Relaxed structures: P42/mmc PtS(101) on F-43m InP(110)

3 cells of PtS(101) on 3 of InP(110), with [10-1] along [1-1-2]; the film is strained by +2.4% and −2.2% in the plane and −0.7% along its normal. The learned potential PET-MAD placed the film on the substrate, for up to three pairs of terminations. DFT then relaxed up to 6 Å on each side of the interface, with the rest of the substrate held and the rest of the film rigid, and the same atoms of each slab alone.

The interface (33 In, 33 P, 48 Pt and 48 S atoms), relaxed in r2SCAN+rVV10:
162
Lattice="4.162 5.886 0 -8.3241 5.886 0 0 0 60.48" pbc="T T F"
P -2.083 4.235 7.714
P 2.079 4.235 7.714
P -2.083 10.121 7.714
In -4.165 5.468 8.375
In -0.003 5.468 8.375
In -4.165 11.354 8.375
In -2.078 2.93 9.935
In -6.24 8.816 9.935
In -2.078 8.816 9.935
P 0.002 1.466 10.035
P -4.16 7.352 10.035
P 0.002 7.352 10.035
P -2.08 4.383 12.069
P 2.082 4.383 12.069
In -4.16 5.865 12.129
In 0.002 5.865 12.129
P -2.08 10.269 12.069
In -4.16 11.752 12.129
P 0 1.472 14.175
In -2.081 2.943 14.175
In 2.081 2.943 14.175
P -4.162 7.357 14.175
P 0 7.357 14.175
In -2.081 8.829 14.175
In 0 0 16.256
P -6.243 4.414 16.256
P -2.081 4.415 16.256
P 2.081 4.415 16.256
In -4.162 5.886 16.256
In 0 5.886 16.256
P 0 1.472 18.337
In -2.081 2.943 18.337
In 2.081 2.943 18.337
P -4.162 7.357 18.337
P 0 7.357 18.337
In -2.081 8.829 18.337
In 0 0 20.418
P -6.243 4.414 20.418
P -2.081 4.415 20.418
P 2.081 4.415 20.418
In -4.162 5.886 20.418
In 0 5.886 20.418
P 0 1.472 22.499
In -2.081 2.943 22.499
In 2.081 2.943 22.499
P -4.162 7.357 22.499
P 0 7.357 22.499
In -2.081 8.829 22.499
In -4.118 5.845 24.534
In 4.089 5.808 24.52
P 2.006 4.331 24.615
P -6.225 4.426 24.593
P -2.034 4.411 24.615
In 0.024 5.916 24.586
P -4.143 7.521 26.423
P -0.24 1.278 26.639
In 1.873 2.678 26.585
In -1.962 8.776 26.65
P 0.154 7.396 26.676
In -2.037 3.115 26.84
P -6.138 4.773 28.388
In -4.475 11.192 28.461
In -4.032 6.439 28.65
P -1.976 4.886 28.739
In 0.345 5.81 28.668
P 1.793 3.733 28.882
S -3.369 2.674 30.284
S -0.388 0.921 30.512
S -5.965 4.684 30.565
Pt 1.04 2.741 31.005
Pt -2.087 4.421 30.997
Pt -4.72 6.51 31.131
Pt 1.478 6.565 31.188
Pt -1.293 8.44 31.244
Pt -3.971 10.539 31.372
S -0.755 6.262 31.813
S 2.147 4.476 31.941
S -3.505 8.321 31.897
S 0.537 2.21 33.308
S -2.277 4.125 33.353
S -5.031 6.115 33.471
Pt -1.677 2.019 34.073
Pt 1.791 4.01 34.137
Pt -0.973 5.904 34.098
Pt -7.223 5.973 34.137
Pt -3.762 7.934 34.147
Pt -4.445 3.988 34.158
S 0.299 7.735 34.836
S 3.071 5.807 34.855
S -2.479 9.742 34.872
S 1.535 3.62 36.398
S -1.239 5.582 36.398
S -4.014 7.544 36.398
Pt -0.655 3.462 37.125
Pt -3.43 5.424 37.125
Pt 2.811 5.427 37.127
Pt -6.205 7.386 37.125
Pt 0.036 7.389 37.127
Pt -2.738 9.351 37.127
S -0.071 1.347 37.857
S -2.846 3.309 37.857
S -5.62 5.271 37.857
S 2.55 5.055 39.401
S -0.224 7.017 39.401
S -2.999 8.979 39.401
Pt -0.336 0.977 40.13
Pt -3.111 2.939 40.13
Pt -5.885 4.901 40.13
Pt 0.36 4.898 40.128
Pt -2.415 6.86 40.128
Pt -5.189 8.822 40.128
S 0.944 2.782 40.86
S -1.831 4.744 40.86
S -4.605 6.706 40.86
S -0.597 0.605 42.404
S -3.371 2.567 42.404
S -6.146 4.529 42.404
Pt 0.679 2.412 43.133
Pt -2.096 4.374 43.133
Pt -4.87 6.336 43.133
Pt 1.375 6.333 43.131
Pt -1.4 8.295 43.131
Pt -4.174 10.257 43.131
S 1.959 4.218 43.863
S -0.815 6.179 43.863
S -3.59 8.142 43.863
S 0.419 2.04 45.407
S -2.356 4.002 45.407
S -5.131 5.964 45.407
Pt -1.772 1.883 46.134
Pt -4.547 3.845 46.134
Pt 1.694 3.848 46.136
Pt -7.321 5.807 46.134
Pt -1.081 5.81 46.136
Pt -3.855 7.772 46.136
S 2.974 5.653 46.866
S 0.2 7.615 46.866
S -2.575 9.577 46.866
S 1.432 3.474 48.403
S -1.342 5.436 48.403
S -4.117 7.397 48.403
Pt -0.76 3.315 49.128
Pt -3.535 5.277 49.128
Pt 2.703 5.274 49.133
Pt -6.31 7.239 49.128
Pt -0.071 7.236 49.133
Pt -2.846 9.198 49.133
S -0.181 1.192 49.813
S -2.955 3.154 49.813
S -5.73 5.116 49.813
S 2.429 4.883 51.411
S -0.345 6.845 51.411
S -3.12 8.807 51.411
Pt -0.416 0.854 52.026
Pt -3.191 2.816 52.026
Pt 0.205 4.681 52.035
Pt -5.965 4.778 52.026
Pt -2.569 6.643 52.035
Pt -5.344 8.605 52.035
S 0.807 2.589 52.799
S -1.967 4.551 52.799
S -4.742 6.513 52.799

The strained slab of P42/mmc PtS(101) alone (48 Pt and 48 S atoms), relaxed in r2SCAN+rVV10:
96
Lattice="4.162 5.886 0 -8.3241 5.886 0 0 0 35.84" pbc="T T F"
S -0.479 0.754 6.783
S -3.253 2.716 6.783
S -6.028 4.678 6.783
Pt 0.741 2.478 7.522
Pt -2.034 4.44 7.522
Pt -4.809 6.402 7.522
Pt 1.52 6.524 7.569
Pt -1.254 8.486 7.569
Pt -4.029 10.448 7.569
S 2.059 4.343 8.143
S -0.715 6.305 8.143
S -3.49 8.267 8.143
S 0.497 2.135 9.709
S -2.277 4.097 9.709
S -5.052 6.059 9.709
Pt -1.712 1.953 10.338
Pt -4.487 3.915 10.338
Pt -7.262 5.877 10.338
Pt 1.768 3.931 10.406
Pt -1.007 5.893 10.406
Pt -3.782 7.855 10.406
S 3.04 5.731 11.127
S 0.265 7.694 11.127
S -2.509 9.655 11.127
S 1.518 3.576 12.686
S -1.257 5.538 12.686
S -4.032 7.5 12.686
Pt -0.673 3.418 13.413
Pt -3.448 5.38 13.413
Pt 2.793 5.383 13.415
Pt -6.222 7.342 13.413
Pt 0.019 7.346 13.415
Pt -2.756 9.307 13.415
S -0.089 1.303 14.145
S -2.863 3.265 14.145
S -5.638 5.227 14.145
S 2.533 5.011 15.689
S -0.242 6.973 15.689
S -3.017 8.935 15.689
Pt -0.354 0.933 16.418
Pt -3.128 2.895 16.418
Pt -5.903 4.857 16.418
Pt 0.342 4.854 16.416
Pt -2.432 6.816 16.416
Pt -5.207 8.778 16.416
S 0.926 2.738 17.148
S -1.848 4.7 17.148
S -4.623 6.662 17.148
S -0.614 0.561 18.692
S -3.389 2.523 18.692
S -6.164 4.485 18.692
Pt 0.661 2.368 19.421
Pt -2.113 4.33 19.421
Pt -4.888 6.292 19.421
Pt 1.357 6.289 19.419
Pt -1.417 8.251 19.419
Pt -4.192 10.213 19.419
S 1.941 4.174 20.151
S -0.833 6.136 20.151
S -3.608 8.098 20.151
S 0.401 1.996 21.695
S -2.374 3.958 21.695
S -5.149 5.92 21.695
Pt -1.79 1.839 22.422
Pt -4.564 3.801 22.422
Pt 1.676 3.804 22.424
Pt -7.339 5.763 22.422
Pt -1.098 5.766 22.424
Pt -3.873 7.728 22.424
S 2.957 5.609 23.154
S 0.182 7.571 23.154
S -2.593 9.533 23.154
S 1.415 3.43 24.691
S -1.36 5.392 24.691
S -4.135 7.354 24.691
Pt -0.778 3.271 25.416
Pt -3.553 5.233 25.416
Pt 2.685 5.23 25.421
Pt -6.327 7.195 25.416
Pt -0.089 7.192 25.421
Pt -2.864 9.154 25.421
S -0.198 1.148 26.101
S -2.973 3.11 26.101
S -5.748 5.072 26.101
S 2.411 4.839 27.699
S -0.363 6.801 27.699
S -3.138 8.763 27.699
Pt -0.434 0.81 28.314
Pt -3.208 2.772 28.314
Pt 0.188 4.637 28.323
Pt -5.983 4.734 28.314
Pt -2.587 6.599 28.323
Pt -5.362 8.561 28.323
S 0.79 2.545 29.087
S -1.985 4.507 29.087
S -4.76 6.469 29.087
